Relaxed structures: Fm-3m PrH2(110) on I4mm BaSrTi2O6(100) [perovskite (110)]

2 cells of PrH2(110) on 1 of BaSrTi2O6(100), with [001] along [010]; the film is strained by +1.2% and +0.6% in the plane and −0.3% along its normal. The learned potential PET-MAD placed the film on the substrate, for up to three pairs of terminations. DFT then relaxed up to 6 Å on each side of the interface, with the rest of the substrate held and the rest of the film rigid, and the same atoms of each slab alone.

The interface (7 Ba, 24 H, 42 O, 12 Pr, 7 Sr and 14 Ti atoms), relaxed in r2SCAN+rVV10:
106
Lattice="5.5771 0 0 0 7.928 0 0 0 43.2" pbc="T T F"
O 1.207 2.054 6.575
O 4.337 5.779 6.574
Ba 5.574 7.88 7.497
O 2.77 7.865 7.62
Ti 2.512 1.963 7.735
O 2.804 3.895 7.734
Sr 5.548 3.917 7.746
Ti 3.041 5.895 7.743
O 4.341 1.905 8.95
O 1.213 5.858 8.929
O 1.497 1.866 9.224
O 4.062 5.955 9.23
Ti 5.515 1.982 10.46
Ba 2.774 3.931 10.501
O 5.566 3.871 10.456
Ti 0.052 5.98 10.457
O 0.016 7.843 10.467
Sr 2.796 7.917 10.492
O 1.398 1.908 11.862
O 4.179 1.908 11.862
O 1.391 5.872 11.87
O 4.186 5.872 11.87
Ti 2.788 1.984 13.26
O 2.788 3.88 13.26
Sr 0 3.954 13.26
Ti 2.788 5.948 13.26
O 2.788 7.844 13.26
Ba 0 7.895 13.26
O 1.398 1.908 14.658
O 4.179 1.908 14.658
O 1.391 5.872 14.651
O 4.186 5.872 14.651
Ti 0 1.984 16.049
O 0 3.88 16.049
Ba 2.788 3.931 16.049
Ti 0 5.948 16.049
O 0 7.844 16.049
Sr 2.788 7.918 16.049
O 1.398 1.908 17.439
O 4.179 1.908 17.439
O 1.391 5.872 17.447
O 4.186 5.872 17.447
Ti 2.788 1.984 18.837
O 2.788 3.88 18.837
Sr 0 3.954 18.837
Ti 2.788 5.948 18.837
O 2.788 7.844 18.837
Ba 0 7.895 18.837
O 1.429 1.901 20.311
O 4.188 1.911 20.289
O 1.391 5.9 20.287
O 4.157 5.908 20.308
Sr 2.791 7.884 21.523
Ti 0.016 1.917 21.596
Ba 2.791 3.915 21.589
Ti 5.564 5.903 21.599
O 0.004 3.909 21.676
O 0.004 7.873 21.715
O 4.201 1.942 23.106
O 1.384 5.878 23.109
O 1.359 1.951 23.206
O 4.227 5.868 23.205
Sr 0.005 3.907 24.249
Ti 2.876 1.934 24.353
Ti 2.71 5.889 24.352
Ba 0.005 7.874 24.443
O 2.795 3.911 24.529
O 2.796 7.873 24.511
O 3.964 1.928 26.044
O 1.634 5.893 26.051
H 1.331 1.961 26.177
H 4.268 5.86 26.178
Pr 2.801 3.91 26.903
Pr 2.801 7.875 26.917
H 2.535 1.931 28.448
H 3.072 5.89 28.449
Pr 0.051 1.925 28.487
Pr 5.555 5.893 28.483
H 4.354 3.861 28.626
H 1.251 3.957 28.628
H 1.259 7.823 28.642
H 4.347 7.922 28.64
H 1.363 1.925 30.511
H 4.228 1.924 30.486
H 1.381 5.889 30.485
H 4.246 5.888 30.511
Pr 2.804 3.906 30.583
Pr 2.804 7.87 30.59
H 1.429 3.907 32.45
H 4.176 3.907 32.45
H 1.429 7.871 32.45
H 4.176 7.871 32.45
Pr 0.017 1.923 32.452
Pr 0.017 5.888 32.452
H 1.421 1.926 34.452
H 4.186 1.924 34.453
Pr 2.806 3.905 34.495
H 1.421 5.89 34.452
H 4.186 5.888 34.453
Pr 2.806 7.869 34.495
Pr 0.017 1.921 36.261
Pr 0.017 5.885 36.261
H 1.334 3.901 36.491
H 4.271 3.901 36.505
H 1.334 7.865 36.491
H 4.271 7.865 36.505

The strained slab of Fm-3m PrH2(110) alone (24 H and 12 Pr atoms), relaxed in r2SCAN+rVV10:
36
Lattice="5.5771 0 0 0 7.928 0 0 0 24" pbc="T T F"
H 1.495 1.92 7.129
H 4.127 1.92 7.13
H 1.495 5.884 7.129
H 4.127 5.884 7.13
Pr 2.811 3.902 7.335
Pr 2.811 7.866 7.336
Pr 0.023 1.92 9.064
H 1.386 3.902 9.092
H 4.237 3.902 9.092
Pr 0.023 5.884 9.064
H 1.386 7.866 9.092
H 4.237 7.866 9.092
H 1.411 1.921 11.067
H 4.212 1.921 11.067
Pr 2.812 3.902 11.067
H 1.411 5.885 11.067
H 4.213 5.884 11.067
Pr 2.812 7.866 11.067
Pr 0.025 1.92 13.002
H 1.436 3.903 13.001
H 4.183 3.903 13
Pr 0.025 5.884 13.002
H 1.436 7.867 13.001
H 4.183 7.867 13
H 1.429 1.922 15.003
H 4.193 1.92 15.004
Pr 2.814 3.902 15.046
H 1.429 5.886 15.003
H 4.193 5.884 15.004
Pr 2.814 7.866 15.046
Pr 0.024 1.918 16.811
Pr 0.024 5.882 16.811
H 1.341 3.897 17.041
H 1.341 7.861 17.041
H 4.279 3.897 17.055
H 4.279 7.861 17.055
